Relaxed structures: P63/mcm Zr5Ge3(0001) on P63/mmc CaIn2P2(0001)

1 cell of Zr5Ge3(0001) on 4 of CaIn2P2(0001), with [2-1-10] along [11-20]; the film is strained by +0.1% and +0.1% in the plane and +0.1% along its normal. The learned potential PET-MAD placed the film on the substrate, for up to three pairs of terminations. DFT then relaxed up to 6 Å on each side of the interface, with the rest of the substrate held and the rest of the film rigid, and the same atoms of each slab alone.

The interface (12 Ca, 15 Ge, 24 In, 24 P and 25 Zr atoms), relaxed in r2SCAN+rVV10:
100
Lattice="8.0712 0 0 -4.0356 6.9899 0 0 0 51.2" pbc="T T F"
In 2.017 1.164 6.798
In 6.053 1.164 6.798
In 0 4.659 6.798
In 4.035 4.659 6.798
P 0.001 2.332 8.054
P 4.036 2.332 8.054
P -2.017 5.827 8.054
P 2.019 5.827 8.054
Ca 0.002 0.003 9.782
Ca 4.037 0.003 9.782
Ca -2.016 3.498 9.782
Ca 2.019 3.498 9.782
P 2.018 1.165 11.6
P 6.053 1.165 11.6
P 0 4.66 11.6
P 4.036 4.66 11.6
In 0 2.33 12.776
In 4.036 2.33 12.776
In -2.018 5.825 12.776
In 2.018 5.825 12.776
In 0 2.33 15.556
In 4.036 2.33 15.556
In -2.018 5.825 15.556
In 2.018 5.825 15.556
P 2.018 1.165 16.733
P 6.053 1.165 16.733
P 0 4.66 16.733
P 4.036 4.66 16.733
Ca 0 0 18.522
Ca 4.036 0 18.522
Ca -2.018 3.495 18.522
Ca 2.018 3.495 18.522
P 0 2.33 20.311
P 4.036 2.33 20.311
P -2.018 5.825 20.311
P 2.018 5.825 20.311
In 2.018 1.165 21.487
In 6.053 1.165 21.487
In 0 4.66 21.487
In 4.036 4.66 21.487
In 2.018 1.165 24.267
In 6.053 1.165 24.267
In 0 4.66 24.267
In 4.036 4.66 24.267
P 0 2.33 25.444
P 4.036 2.33 25.444
P -2.018 5.825 25.444
P 2.018 5.825 25.444
Ca 3.989 0.083 27.248
Ca -1.964 3.494 27.19
Ca 1.989 3.482 27.233
Ca 4.009 6.965 27.244
P 4.057 4.425 28.864
P 6.004 1.177 28.979
P 0.172 4.879 29.091
P 1.87 1.252 29.21
In -2.116 5.593 30.083
In -0.385 2.635 30.227
In 3.013 6.236 30.454
In 4.184 2.3 30.609
Zr 1.454 0.947 31.734
Zr 0.546 5.336 31.681
Ge 6.508 0.406 33.159
Zr 3.935 4.937 33.152
Ge 1.781 3.216 33.327
Zr -1.082 3.121 33.355
Ge -1.519 5.915 33.413
Zr 3.993 1.48 33.498
Zr 0.874 0.816 34.625
Zr 0.929 5.501 34.655
Ge 3.378 5.864 36.041
Ge 3.345 0.407 36.093
Zr 5.969 1.377 36.096
Ge 0.012 3.154 36.064
Zr 2.881 3.155 36.1
Zr -2.13 4.877 36.089
Zr 0.905 0.813 37.476
Zr 0.905 5.472 37.476
Ge 6.506 0.431 38.877
Zr 3.916 1.367 38.876
Zr -1.081 3.144 38.877
Ge 1.811 3.143 38.876
Zr 3.916 4.916 38.876
Ge -1.566 5.854 38.876
Zr 0.905 0.812 40.282
Zr 0.907 5.473 40.282
Zr 5.951 1.391 41.643
Zr 2.914 3.145 41.638
Zr -2.118 4.899 41.642
Ge 3.361 0.407 41.704
Ge 0.028 3.143 41.706
Ge 3.361 5.881 41.707
Zr 0.906 0.813 43.23
Zr 0.905 5.472 43.227
Zr 3.926 1.386 44.348
Zr 3.929 4.899 44.35
Ge 6.501 0.439 44.404
Zr -1.105 3.143 44.352
Ge 1.826 3.142 44.401
Ge -1.569 5.843 44.405

The strained slab of P63/mcm Zr5Ge3(0001) alone (15 Ge and 25 Zr atoms), relaxed in r2SCAN+rVV10:
40
Lattice="8.0712 0 0 -4.0356 6.9899 0 0 0 25.6" pbc="T T F"
Zr 0.95 0.814 6.543
Zr 0.885 5.516 6.543
Ge 6.53 0.414 7.74
Ge 1.78 3.155 7.736
Ge -1.54 5.899 7.782
Zr 3.947 1.423 8.075
Zr -1.074 3.145 8.112
Zr 3.912 4.927 8.109
Zr 0.898 0.822 9.292
Zr 0.915 5.47 9.292
Ge 3.367 0.417 10.715
Zr 5.974 1.357 10.709
Zr 2.877 3.145 10.708
Zr -2.116 4.901 10.728
Ge 3.375 5.858 10.749
Ge 0.003 3.145 10.75
Zr 0.909 0.82 12.119
Zr 0.909 5.48 12.119
Ge 6.51 0.439 13.519
Zr 3.92 1.374 13.518
Zr -1.077 3.152 13.52
Ge 1.815 3.15 13.519
Zr 3.92 4.923 13.519
Ge -1.562 5.861 13.519
Zr 0.909 0.82 14.925
Zr 0.911 5.48 14.925
Ge 3.365 0.414 16.347
Zr 5.955 1.399 16.285
Ge 0.032 3.15 16.349
Zr 2.918 3.152 16.281
Zr -2.114 4.907 16.284
Ge 3.365 5.889 16.349
Zr 0.91 0.82 17.873
Zr 0.909 5.479 17.87
Ge 6.505 0.446 19.046
Zr 3.93 1.394 18.991
Ge 1.83 3.149 19.044
Zr -1.101 3.15 18.994
Zr 3.933 4.906 18.993
Ge -1.565 5.85 19.048

The interface (12 Ca, 15 Ge, 24 In, 24 P and 25 Zr atoms), relaxed in r2SCAN+rVV10:
100
Lattice="8.0712 0 0 -4.0356 6.9899 0 0 0 51.84" pbc="T T F"
In 2.017 1.164 6.557
In 6.053 1.164 6.557
In 0 4.659 6.557
In 4.035 4.659 6.557
P 0.001 2.332 7.813
P 4.036 2.332 7.813
P -2.017 5.827 7.813
P 2.019 5.827 7.813
Ca 0.002 0.003 9.541
Ca 4.037 0.003 9.541
Ca -2.016 3.498 9.541
Ca 2.019 3.498 9.541
P 2.018 1.165 11.359
P 6.053 1.165 11.359
P 0 4.66 11.359
P 4.036 4.66 11.359
In 0 2.33 12.536
In 4.036 2.33 12.536
In -2.018 5.825 12.536
In 2.018 5.825 12.536
In 0 2.33 15.315
In 4.036 2.33 15.315
In -2.018 5.825 15.315
In 2.018 5.825 15.315
P 2.018 1.165 16.492
P 6.053 1.165 16.492
P 0 4.66 16.492
P 4.036 4.66 16.492
Ca 0 0 18.281
Ca 4.036 0 18.281
Ca -2.018 3.495 18.281
Ca 2.018 3.495 18.281
P 0 2.33 20.07
P 4.036 2.33 20.07
P -2.018 5.825 20.07
P 2.018 5.825 20.07
In 2.018 1.165 21.246
In 6.053 1.165 21.246
In 0 4.66 21.246
In 4.036 4.66 21.246
In 2.018 1.165 24.026
In 6.053 1.165 24.026
In 0 4.66 24.026
In 4.036 4.66 24.026
P 0 2.33 25.203
P 4.036 2.33 25.203
P -2.018 5.825 25.203
P 2.018 5.825 25.203
Ca 0.051 0.001 26.976
Ca 4.028 0.001 27.009
Ca 6.019 3.45 26.978
Ca 1.986 3.541 26.978
P 6.163 1.05 28.752
P 2.045 1.329 28.788
P -0.168 4.61 28.766
P 4.027 4.667 28.801
In 4.236 2.153 29.968
In 1.75 5.751 29.962
In -1.957 6.08 29.969
In -0.016 2.321 30.242
Zr 4.016 4.671 31.387
Ge 3.109 2.354 32.769
Ge -1.592 5.054 32.788
Ge 2.452 6.597 32.781
Zr 1.007 0.536 32.853
Zr 6.002 2.349 32.851
Zr 1.016 4.095 32.858
Zr 4.014 0.022 33.993
Zr 4.018 4.658 34.181
Zr 7.057 0.587 35.594
Ge 4.921 2.318 35.569
Zr 2.029 2.352 35.597
Zr -1.046 4.112 35.603
Ge 1.543 5.086 35.565
Ge -2.47 6.623 35.568
Zr 4.01 0.016 36.957
Zr 4.021 4.666 36.98
Zr 1.006 0.565 38.371
Ge 3.111 2.341 38.372
Zr 6.003 2.34 38.371
Zr 1.003 4.117 38.373
Ge -1.586 5.052 38.372
Ge 2.45 6.62 38.371
Zr 4.016 0.011 39.772
Zr 4.015 4.671 39.772
Zr 7.031 0.561 41.178
Zr 2.026 2.347 41.182
Ge 4.897 2.316 41.193
Zr -1.055 4.112 41.178
Ge 1.533 5.08 41.191
Ge -2.459 6.614 41.189
Zr 4.014 4.672 42.533
Zr 4.016 0.009 42.763
Zr 0.987 0.608 43.795
Zr 6.053 2.338 43.797
Zr 0.974 4.075 43.798
Ge 3.153 2.377 44.017
Ge -1.637 5.069 44.008
Ge 2.465 6.571 44.009
Zr 4.019 4.676 45.283

The strained slab of P63/mcm Zr5Ge3(0001) alone (15 Ge and 25 Zr atoms), relaxed in r2SCAN+rVV10:
40
Lattice="8.0712 0 0 -4.0356 6.9899 0 0 0 26.88" pbc="T T F"
Zr 4.031 4.669 6.531
Ge 3.124 2.359 7.725
Ge -1.598 5.04 7.742
Ge 2.47 6.589 7.743
Zr 1.016 0.576 8.041
Zr 6.039 2.328 8.023
Zr 0.988 4.084 8.031
Zr 4.019 0.006 9.037
Zr 4.028 4.658 9.243
Zr 7.049 0.565 10.631
Zr 2.051 2.334 10.622
Ge 4.922 2.304 10.64
Zr -1.041 4.119 10.634
Ge 1.545 5.08 10.646
Ge -2.456 6.61 10.655
Zr 4.021 0.008 12.027
Zr 4.027 4.656 12.021
Zr 1.011 0.553 13.437
Ge 3.116 2.329 13.438
Zr 6.009 2.328 13.438
Zr 1.009 4.105 13.439
Ge -1.58 5.04 13.438
Ge 2.456 6.608 13.437
Zr 4.021 4.659 14.838
Zr -0.014 6.989 14.838
Zr 7.037 0.549 16.244
Zr 2.032 2.335 16.248
Zr -1.05 4.1 16.244
Ge 4.903 2.304 16.259
Ge 1.539 5.068 16.257
Ge -2.453 6.602 16.255
Zr 4.02 4.66 17.599
Zr -0.014 6.987 17.829
Zr 0.993 0.596 18.861
Zr 6.059 2.326 18.863
Zr 0.98 4.063 18.864
Ge 3.159 2.365 19.083
Ge -1.631 5.057 19.074
Ge 2.471 6.559 19.076
Zr 4.024 4.663 20.349

The interface (12 Ca, 15 Ge, 24 In, 24 P and 25 Zr atoms), relaxed in r2SCAN+rVV10:
100
Lattice="8.0712 0 0 -4.0356 6.9899 0 0 0 51.84" pbc="T T F"
In 2.017 1.164 6.731
In 6.053 1.164 6.731
In 0 4.659 6.731
In 4.035 4.659 6.731
P 0.001 2.332 7.988
P 4.036 2.332 7.988
P -2.017 5.827 7.988
P 2.019 5.827 7.988
Ca 0.002 0.003 9.716
Ca 4.037 0.003 9.716
Ca -2.016 3.498 9.716
Ca 2.019 3.498 9.716
P 2.018 1.165 11.533
P 6.053 1.165 11.533
P 0 4.66 11.533
P 4.036 4.66 11.533
In 0 2.33 12.71
In 4.036 2.33 12.71
In -2.018 5.825 12.71
In 2.018 5.825 12.71
In 0 2.33 15.489
In 4.036 2.33 15.489
In -2.018 5.825 15.489
In 2.018 5.825 15.489
P 2.018 1.165 16.666
P 6.053 1.165 16.666
P 0 4.66 16.666
P 4.036 4.66 16.666
Ca 0 0 18.455
Ca 4.036 0 18.455
Ca -2.018 3.495 18.455
Ca 2.018 3.495 18.455
P 0 2.33 20.244
P 4.036 2.33 20.244
P -2.018 5.825 20.244
P 2.018 5.825 20.244
In 2.018 1.165 21.421
In 6.053 1.165 21.421
In 0 4.66 21.421
In 4.036 4.66 21.421
In 2.018 1.165 24.2
In 6.053 1.165 24.2
In 0 4.66 24.2
In 4.036 4.66 24.2
P 0 2.33 25.377
P 4.036 2.33 25.377
P -2.018 5.825 25.377
P 2.018 5.825 25.377
Ca 4.086 0 27.141
Ca -4.005 6.977 27.146
Ca -2.012 3.51 27.185
Ca 2.052 3.502 27.174
P 6.14 1.18 28.836
P 2.091 1.158 28.869
P 0.063 4.626 28.974
P 4.019 4.715 29.148
In 0.111 2.234 30.123
In -1.923 5.853 30.06
In 4.153 2.278 30.157
In 1.909 5.955 30.271
Ge 3.126 3.166 32.626
Zr 0.554 4.09 32.612
Ge -0.873 1.601 32.672
Ge -1.57 5.902 32.694
Zr 3.672 5.863 32.74
Zr 4.639 0.691 32.752
Zr 1.613 1.267 33.87
Zr 5.606 3.537 33.861
Zr 6.657 0.691 35.41
Ge 4.072 1.632 35.43
Ge 0.026 3.177 35.375
Zr 2.623 4.127 35.405
Ge -3.338 5.902 35.418
Zr -0.459 5.894 35.382
Zr 1.6 1.237 36.785
Zr 5.631 3.581 36.787
Zr 4.615 0.695 38.2
Ge -0.866 1.633 38.201
Ge 3.169 3.201 38.201
Zr 0.579 4.136 38.2
Ge -1.526 5.912 38.2
Zr 3.654 5.914 38.202
Zr 1.604 1.252 39.601
Zr 5.64 3.582 39.601
Zr 6.668 0.705 41.016
Ge 4.066 1.646 41.008
Ge 0.031 3.19 41.007
Zr 2.629 4.132 41.015
Ge -3.326 5.911 41.008
Zr -0.452 5.913 41.013
Zr 1.604 1.252 42.408
Zr 5.641 3.582 42.41
Zr 4.633 0.672 43.622
Zr 0.595 4.162 43.622
Zr 3.62 5.913 43.623
Ge -0.839 1.679 43.935
Ge 3.196 3.155 43.931
Ge -1.577 5.912 43.931
Zr 1.605 1.251 45.161
Zr 5.638 3.583 45.161

The strained slab of P63/mcm Zr5Ge3(0001) alone (15 Ge and 25 Zr atoms), relaxed in r2SCAN+rVV10:
40
Lattice="8.0712 0 0 -4.0356 6.9899 0 0 0 25.6" pbc="T T F"
Ge -0.643 1.563 6.482
Ge 3.39 3.228 6.475
Ge -1.218 5.888 6.473
Zr 4.84 0.728 6.638
Zr 3.962 5.894 6.639
Zr 0.809 4.079 6.654
Zr 1.866 1.224 7.699
Zr 5.881 3.567 7.699
Zr 6.897 0.644 9.286
Ge 4.318 1.627 9.278
Ge 0.268 3.142 9.276
Zr 2.881 4.101 9.292
Ge -3.069 5.892 9.278
Zr -0.208 5.885 9.291
Zr 1.857 1.221 10.671
Zr 5.881 3.557 10.671
Zr 4.865 0.671 12.084
Ge -0.617 1.609 12.084
Ge 3.419 3.176 12.085
Zr 0.829 4.112 12.084
Ge -1.276 5.888 12.084
Zr 3.904 5.889 12.085
Zr 1.854 1.228 13.484
Zr 5.889 3.558 13.484
Zr 6.917 0.681 14.9
Ge 4.316 1.621 14.892
Ge 0.281 3.166 14.891
Zr 2.879 4.108 14.899
Ge -3.076 5.887 14.891
Zr -0.202 5.889 14.897
Zr 1.854 1.228 16.291
Zr 5.89 3.558 16.293
Zr 4.883 0.648 17.505
Zr 0.845 4.138 17.505
Zr 3.87 5.888 17.506
Ge -0.589 1.655 17.819
Ge 3.446 3.131 17.815
Ge -1.327 5.888 17.814
Zr 1.855 1.226 19.044
Zr 5.888 3.559 19.044
